Relaxed structures from a DFT study of F on O's site in amorphous In-Ga-Zn oxide (In:Ga:Zn = 2:3:1)

They can include metastable forms and reference structures, such as a clean host or a free molecule. Learned potentials proposed many of the starting structures, and made any amorphous part.

A periodic cell (Ga36In24O102Zn12), relaxed in r2SCAN:
174
Lattice="12.983 0 0 0 12.983 0 0 0 12.983" pbc="T T T"
O 10.416 5.44 0.003
O 0.175 4.169 0.084
O 2.857 11.644 0.099
In 2.089 9.679 0.235
Ga 4.801 12.126 0.216
Ga 8.852 4.437 0.31
Ga 9.716 8.769 0.454
O 5.374 10.036 0.527
O 6.574 12.381 0.651
Ga 6.148 6.242 0.778
In 7.618 1.141 0.867
Ga 4.853 3.22 0.887
O 0.158 12.56 0.893
Ga 11.966 5.223 1.02
O 12.663 6.97 1.062
Zn 7.272 10.663 1.053
Zn 12.077 11.029 1.09
Zn 1.746 3.419 1.162
O 4.17 0.464 1.416
O 11.186 9.432 1.383
O 8.746 3.004 1.49
In 2.1 12.976 1.57
O 11.683 2.457 1.708
O 5.513 4.803 1.66
O 3.131 8.809 1.814
O 6.201 7.616 1.935
O 8.959 8.058 1.949
In 2.207 6.851 1.984
Ga 4.928 8.916 1.996
O 0.667 9.826 1.991
O 9.342 0.286 2.052
Ga 10.097 1.967 2.329
O 1.465 1.803 2.414
Ga 12.331 8.284 2.371
O 4.123 2.824 2.534
O 1.678 4.876 2.451
O 6.778 1.747 2.795
O 11.637 5.186 2.823
O 8.404 5.445 2.79
Ga 5.068 1.118 2.931
O 7.841 10.713 2.952
Ga 12.69 1.946 3.118
O 3.731 6.587 3.43
Zn 7.281 6.978 3.415
O 0.77 7.517 3.419
Ga 9.464 9.076 3.393
O 2.452 11.862 3.385
Ga 9.194 11.997 3.369
In 7.795 3.534 3.523
In 4.437 4.661 3.546
Ga 1.526 10.269 3.558
Ga 0.282 4.892 3.667
O 11.1 8.085 3.84
O 5.252 9.359 3.768
O 5.342 12.213 3.769
In 10.05 6.174 3.936
O 10.333 10.642 3.86
O 11.684 0.688 4.077
O 9.715 2.603 4.066
Ga 6.381 10.768 4.111
Zn 2.262 2.377 4.245
O 0.255 3.199 4.354
O 4.022 1.215 4.541
O 6.05 3.878 4.713
O 8.467 8.06 4.661
Ga 3.716 12.356 4.662
O 0.258 10.905 4.825
O 2.372 9.209 4.866
In 4.244 7.889 4.977
O 8.809 12.843 4.955
O 6.112 6.621 5.092
O 3.296 3.832 5.164
Ga 1.168 7.554 5.224
Ga 10.064 1.192 5.321
O 0.788 5.641 5.304
Zn 11.565 9.927 5.277
O 8.484 4.801 5.391
O 11.046 5.331 5.56
In 12.924 12.871 5.617
O 1.532 1.185 5.702
O 7.009 10.637 5.83
In 5.168 2.35 5.978
Ga 9.942 3.897 6.072
Ga 6.816 5.106 6.165
O 2.687 6.991 6.235
Ga 2.598 5.077 6.342
In 7.13 8.249 6.316
O 0.023 8.597 6.304
O 3.411 11.707 6.345
Ga 7.626 12.3 6.343
O 6.508 0.789 6.571
O 9.112 2.317 6.558
Ga 12.611 4.813 6.568
In 1.633 10.269 6.628
O 11.222 0.587 6.683
O 5.071 8.556 6.836
O 10.641 10.646 6.947
Ga 1.829 2.164 7.241
O 11.451 3.515 7.19
O 6.352 3.563 7.341
O 1.37 3.993 7.323
O 3.683 1.749 7.443
O 0.418 11.738 7.385
O 4.042 5.295 7.509
O 7.391 6.396 7.487
O 8.704 12.593 7.847
Ga 3.838 12.905 7.802
O 12.807 6.136 7.893
O 10.458 7.886 7.943
Ga 12.293 7.877 7.87
Zn 4.607 10.178 7.937
Ga 10.565 12.284 7.893
In 7.834 1.664 8.062
O 8.019 9.084 8.105
O 2.754 9.371 8.157
Ga 9.791 9.594 8.163
Zn 9.033 6.692 8.324
In 3.912 7.311 8.266
O 5.304 11.933 8.39
O 0.738 1.478 8.537
In 11.667 2.092 8.675
In 5.038 4.159 8.915
Ga 0.742 12.628 8.964
O 2.65 12.463 9.092
O 12.775 9.059 9.183
O 11.586 0.007 9.289
O 9.572 2.275 9.43
O 5.259 9.105 9.501
In 0.62 5.272 9.573
Ga 7.089 9.417 9.644
O 2.264 7.03 9.719
O 6.776 1.133 9.783
O 10.071 10.446 9.761
O 4.918 6.123 9.871
O 12.351 3.63 10.037
Zn 8.82 4.017 10.005
In 1.727 9.052 9.987
Ga 6.057 12.441 10.018
O 6.866 4.18 10.111
O 9.232 5.933 10.118
O 4.339 2.733 10.291
O 7.288 11.1 10.39
O 2.202 4.487 10.607
O 0.807 11.723 10.625
In 6.868 6.19 10.804
O 12.344 6.393 10.867
In 11.716 9.717 10.909
Zn 2.905 11.797 10.932
Zn 6.173 2.462 11.041
O 7.204 8.226 11.058
Ga 9.745 1.774 11.278
Ga 2.798 2.859 11.26
O 4.763 12.353 11.339
In 3.338 6.069 11.38
Ga 10.577 6.406 11.354
O 3.213 9.643 11.363
In 9.136 11.496 11.423
O 1.317 1.839 11.74
Ga 12.799 3.003 11.7
In 5.182 8.93 11.659
O 11.518 1.648 11.755
O 9.033 3.358 11.815
O 10.443 8.185 11.829
O 0.543 9.145 11.87
In 12.67 12.925 11.878
O 8.765 0.463 12.034
O 11.218 11.373 12.126
Zn 0.367 7.21 12.265
O 5.068 6.901 12.383
O 7.564 5.65 12.76
O 6.165 2.402 12.922
O 3.311 3.599 12.919
O 2.213 7 12.858
O 8.67 10.162 12.911
